Relaxed surfaces of Mn2PSiCo4 (P4/mmm)

Miller indices refer to the conventional cell with roughly a = 3.9 Å, c = 5.5 Å. A slab's termination, or an adsorbate's site, needn't be the most stable one. Unless it was free, the lattice is the bulk crystal's, which may come from another functional.

A (100) slab (12 Co, 6 Mn, 3 P and 3 Si atoms, net moment 33.7 μB), relaxed in r2SCAN with the first 8 atoms held:
24
Lattice="3.9457 0 0 0 5.5848 0 0 0 24.1442" pbc="T T F"
Mn 0 0 11.086
Co 1.973 1.375 11.086
Si 0 2.792 11.086
Co 1.973 4.21 11.086
P 1.973 0 13.059
Co 0 1.375 13.059
Mn 1.973 2.792 13.059
Co 0 4.21 13.059
Mn 0 0 6.912
Co 1.973 1.455 7.232
Si 0 2.792 7.208
Co 1.973 4.129 7.232
P 1.973 0 9.014
Co 0 1.351 9.111
Co 0 4.234 9.111
Mn 1.973 2.792 9.168
Mn 0 0 15.009
Co 1.973 1.388 15.017
Co 1.973 4.197 15.017
Si 0 2.792 15.102
P 1.973 0 16.912
Co 0 1.3 16.976
Co 0 4.285 16.976
Mn 1.973 2.792 17.109

A (112) slab (24 Co, 12 Mn, 6 P and 6 Si atoms, net moment 67.9 μB), relaxed in r2SCAN:
48
Lattice="5.58 0 0 0 7.8947 0 0 0 24.1785" pbc="T T F"
Mn 2.79 1.953 7.025
Mn 2.79 5.944 6.971
Si 0 1.994 7.241
Co 1.331 3.979 7.239
Co 4.249 3.979 7.239
Co 1.292 7.867 7.184
Co 4.288 7.867 7.184
P 0 5.899 7.252
P 2.79 3.956 9.032
Si 2.79 0 9.057
Co 1.418 5.909 9.119
Co 4.162 5.909 9.119
Mn 0 0.002 9.172
Co 1.411 1.992 9.157
Co 4.169 1.992 9.157
Mn 0 3.951 9.183
Co 1.408 0.02 11.124
Co 4.172 0.02 11.124
P 0 1.978 11.095
Mn 2.79 1.983 11.111
Co 1.401 3.937 11.104
Co 4.179 3.937 11.104
Si 0 5.927 11.089
Mn 2.79 5.921 11.103
Mn 0 0.002 13.068
P 2.79 0.007 13.084
Co 1.382 1.965 13.054
Co 4.198 1.965 13.054
Mn 0 3.959 13.076
Si 2.79 3.953 13.09
Co 1.389 5.943 13.074
Co 4.191 5.943 13.074
Mn 2.79 1.984 15.007
Mn 2.79 5.929 14.996
Co 1.379 7.888 15.022
Co 4.201 7.888 15.022
Si 0 1.985 15.122
Co 1.372 3.972 15.059
Co 4.208 3.972 15.059
P 0 5.924 15.146
P 2.79 3.982 16.926
Co 1.459 5.901 16.94
Co 4.121 5.901 16.94
Si 2.79 7.886 16.938
Co 1.498 2.013 16.994
Co 4.082 2.013 16.994
Mn 0 0.033 17.154
Mn 0 3.936 17.208

A (113) slab (28 Co, 14 Mn, 7 P and 7 Si atoms, net moment 82.6 μB), relaxed in r2SCAN with the first 20 atoms held:
56
Lattice="5.58 0 0 2.79 10.0622 0 0 0 24.7504" pbc="T T F"
Co 4.185 7.344 10.606
Co 6.975 7.344 10.606
Mn 2.79 9.291 11.011
Si 5.58 9.291 11.011
Co 1.395 1.176 11.416
Co 4.185 1.176 11.416
P 2.79 3.1 11.786
Mn 5.58 3.1 11.786
Co 1.395 5.023 12.155
Co 4.185 5.023 12.155
Si 2.79 6.97 12.56
Mn 5.58 6.97 12.56
Co 4.185 8.918 12.965
Co 6.975 8.918 12.965
Mn 2.79 0.779 13.334
P 5.58 0.779 13.334
Co 1.395 2.702 13.704
Co 4.185 2.702 13.704
Mn 2.79 4.65 14.108
Si 5.58 4.65 14.108
Mn 2.79 9.989 7.067
P 2.79 0.144 7.341
Co 1.439 1.928 7.562
Co 4.141 1.928 7.562
Mn 5.58 3.91 7.814
Si 2.79 3.835 7.973
Co 4.097 5.803 8.36
Co 7.064 5.803 8.36
Mn 5.58 7.763 8.427
P 2.79 7.733 8.786
Co 4.166 9.659 9.07
Co 6.994 9.659 9.07
Si 5.58 1.57 9.438
Mn 2.79 1.553 9.503
Co 1.378 3.499 9.884
Co 4.202 3.499 9.884
P 5.58 5.455 10.139
Mn 2.79 5.406 10.275
Co 4.218 6.591 14.528
Co 6.942 6.591 14.528
Mn 2.79 8.513 14.854
P 5.58 8.503 14.991
Co 1.405 0.375 15.229
Co 4.175 0.375 15.229
Si 2.79 2.297 15.642
Mn 5.58 2.377 15.625
Co 1.514 4.234 16.14
Co 4.066 4.234 16.14
P 2.79 6.224 16.332
Mn 5.58 6.132 16.599
Co 4.111 8.141 16.778
Co 7.049 8.141 16.778
Si 5.58 0.082 17.113
Mn 2.79 0.048 17.321
Co 1.312 2.074 17.515
Co 4.268 2.074 17.515

A (001) slab (16 Co, 8 Mn, 4 P and 4 Si atoms, net moment 45.7 μB), relaxed in r2SCAN:
32
Lattice="5.58 0 0 0 5.58 0 0 0 25.4496" pbc="T T F"
Mn 0 0 7.128
P 2.79 0 7.423
Co 1.444 1.435 8.549
Co 4.136 1.435 8.549
Co 1.444 4.145 8.549
Co 4.136 4.145 8.549
Si 0 0 9.894
Mn 0 2.79 9.895
Mn 2.79 0 9.966
Si 2.79 2.79 9.96
Co 1.381 1.392 11.363
Co 4.199 1.392 11.363
Co 1.381 4.188 11.363
Co 4.199 4.188 11.363
Mn 0 0 12.738
P 2.79 0 12.725
P 0 2.79 12.724
Mn 2.79 2.79 12.712
Co 1.409 1.398 14.087
Co 4.171 1.398 14.087
Co 1.409 4.182 14.087
Co 4.171 4.182 14.087
Si 0 0 15.49
Mn 0 2.79 15.484
Mn 2.79 0 15.554
Si 2.79 2.79 15.556
Co 1.346 1.355 16.901
Co 4.234 1.355 16.901
Co 1.346 4.225 16.901
Co 4.234 4.225 16.901
P 0 2.79 18.027
Mn 2.79 2.79 18.322
